Relaxed point defects in NaBiTe2 (R-3m)

Each is one defect in a periodic cell, named by the atoms that it adds and removes. Nearby atoms may have rearranged, and its site needn't be the most stable one. Unless it was free, the lattice is the bulk crystal's, which may come from another functional.

One interstitial H atom (Bi8HNa8Te16, net moment 1 μB), relaxed in r2SCAN+rVV10 with the lattice free:
33
Lattice="4.4496 7.7066 0 4.5411 -7.7596 -0.0511 -0.035 20.5713 -14.9721" pbc="T T T"
Te 0.212 17.851 -13.227
Te 2.2 14.098 -13.056
Te 6.687 14.113 -13.102
Te 4.457 18.005 -13.057
Bi 6.863 19.148 -11.458
Bi 4.456 15.403 -11.279
Bi 2.168 19.277 -11.271
Bi 4.407 23.151 -11.271
H 1.034 12.241 -10.223
Te 4.462 12.804 -9.515
Te 2.209 16.698 -9.469
Te 6.708 16.695 -9.514
Te 8.637 12.987 -9.278
Na 6.701 6.386 -7.569
Na 8.938 10.258 -7.569
Na 4.457 10.264 -7.545
Na 6.463 14.242 -7.41
Te 6.697 3.832 -5.614
Te 2.194 3.866 -5.583
Te 4.417 7.715 -5.583
Te 8.882 7.708 -5.588
Bi 6.723 1.25 -3.817
Bi 4.454 5.128 -3.795
Bi 8.947 5.101 -3.817
Bi 6.668 8.986 -3.783
Te 4.482 2.543 -2.003
Te 2.211 6.422 -1.977
Te 6.705 6.395 -2.003
Te 4.448 10.268 -1.985
Na 2.396 -3.961 -0.122
Na 4.464 -0.016 -0.05
Na 2.222 3.868 -0.02
Na 4.429 7.69 -0.02
